Relaxed crystal structures

Pb3CdTeSe3 (Pm-3m), relaxed in r2SCAN+rVV10:
{"group": "Pm-3m", "cell": {"a": 6.151}, "sites": [["Cd", "1a", 0, 0, 0], ["Pb", "3c", 0, 0.5, 0.5], ["Se", "3d", 0.5, 0, 0], ["Te", "1b", 0.5, 0.5, 0.5]]}

Sr3PbPoTe3 (Pm-3m), relaxed in r2SCAN+rVV10:
{"group": "Pm-3m", "cell": {"a": 6.668}, "sites": [["Pb", "1a", 0, 0, 0], ["Sr", "3c", 0, 0.5, 0.5], ["Te", "3d", 0.5, 0, 0], ["Po", "1b", 0.5, 0.5, 0.5]]}

Ba3PbPo3Te (Pm-3m), relaxed in r2SCAN+rVV10:
{"group": "Pm-3m", "cell": {"a": 7.004}, "sites": [["Pb", "1a", 0, 0, 0], ["Ba", "3c", 0, 0.5, 0.5], ["Po", "3d", 0.5, 0, 0], ["Te", "1b", 0.5, 0.5, 0.5]]}

Sr3PbPo3Te (Pm-3m), relaxed in r2SCAN+rVV10:
{"group": "Pm-3m", "cell": {"a": 6.736}, "sites": [["Pb", "1a", 0, 0, 0], ["Sr", "3c", 0, 0.5, 0.5], ["Po", "3d", 0.5, 0, 0], ["Te", "1b", 0.5, 0.5, 0.5]]}

NaSr6BiPo6Te2 (Fm-3m), relaxed in r2SCAN+rVV10:
{"group": "Fm-3m", "cell": {"a": 13.449}, "sites": [["Bi", "4a", 0, 0, 0], ["Na", "4b", 0.5, 0.5, 0.5], ["Sr", "24d", 0, 0.25, 0.25], ["Po", "24e", 0.2441, 0, 0], ["Te", "8c", 0.25, 0.25, 0.25]]}

Ba3PbTe4 (Pm-3m), relaxed in r2SCAN+rVV10:
{"group": "Pm-3m", "cell": {"a": 6.91}, "sites": [["Pb", "1a", 0, 0, 0], ["Ba", "3c", 0, 0.5, 0.5], ["Te", "3d", 0.5, 0, 0], ["Te", "1b", 0.5, 0.5, 0.5]]}

Sr12Pb4Po3Te13 (Im-3m), relaxed in r2SCAN+rVV10:
{"group": "Im-3m", "cell": {"a": 13.319}, "sites": [["Te", "2a", 0, 0, 0], ["Po", "6b", 0, 0.5, 0.5], ["Pb", "8c", 0.25, 0.25, 0.25], ["Sr", "12e", 0.2479, 0, 0], ["Sr", "12d", 0.25, 0, 0.5], ["Te", "24h", 0, 0.2498, 0.2498]]}

Sr12Pb4Po3Te13 (R3m), relaxed in r2SCAN+rVV10:
{"group": "R3m", "cell": {"a": 18.835, "c": 11.554}, "sites": [["Pb", "3a", 0, 0, 0], ["Pb", "9b", 0.1666, 0.8334, 0.339], ["Te", "3a", 0, 0, 0.4928], ["Te", "9b", 0.8331, 0.1669, 0.1592], ["Po", "9b", 0.0835, 0.9165, 0.1595], ["Te", "9b", 0.9163, 0.0837, 0.8255], ["Te", "18c", 0.0014, 0.7507, 0.4919], ["Sr", "9b", 0.9157, 0.0843, 0.3292], ["Sr", "9b", 0.0832, 0.9168, 0.6596], ["Sr", "18c", 0.7493, 0.001, -0.0091]]}

Sr12Pb4Po3Te13 (R3m), no spin, relaxed in r2SCAN+rVV10:
{"group": "R3m", "cell": {"a": 18.853, "c": 11.561}, "sites": [["Pb", "3a", 0, 0, 0.0104], ["Pb", "9b", 0.1667, 0.8333, 0.3437], ["Te", "3a", 0, 0, 0.4953], ["Po", "9b", 0.8332, 0.1668, 0.1629], ["Te", "9b", 0.0824, 0.9176, 0.1615], ["Te", "9b", 0.9159, 0.0841, 0.8276], ["Te", "18c", 0.0018, 0.751, 0.4946], ["Sr", "9b", 0.9172, 0.0828, 0.3303], ["Sr", "9b", 0.0825, 0.9175, 0.6608], ["Sr", "18c", 0.7501, 0.0001, -0.004]]}

Sr12Pb4Po3Te13 (R-3m), relaxed in r2SCAN+rVV10:
{"group": "R-3m", "cell": {"a": 4.704, "c": 184.321}, "sites": [["Po", "3a", 0, 0, 0], ["Pb", "6c", 0, 0, 0.3436], ["Po", "6c", 0, 0, 0.6873], ["Pb", "6c", 0, 0, 0.031], ["Te", "6c", 0, 0, 0.3744], ["Sr", "6c", 0, 0, 0.7182], ["Te", "6c", 0, 0, 0.062], ["Sr", "6c", 0, 0, 0.4058], ["Te", "6c", 0, 0, 0.7496], ["Sr", "6c", 0, 0, 0.0934], ["Te", "6c", 0, 0, 0.4372], ["Sr", "6c", 0, 0, 0.781], ["Te", "6c", 0, 0, 0.1248], ["Sr", "6c", 0, 0, 0.4686], ["Te", "6c", 0, 0, 0.8124], ["Sr", "6c", 0, 0, 0.1562], ["Te", "3b", 0, 0, 0.5]]}
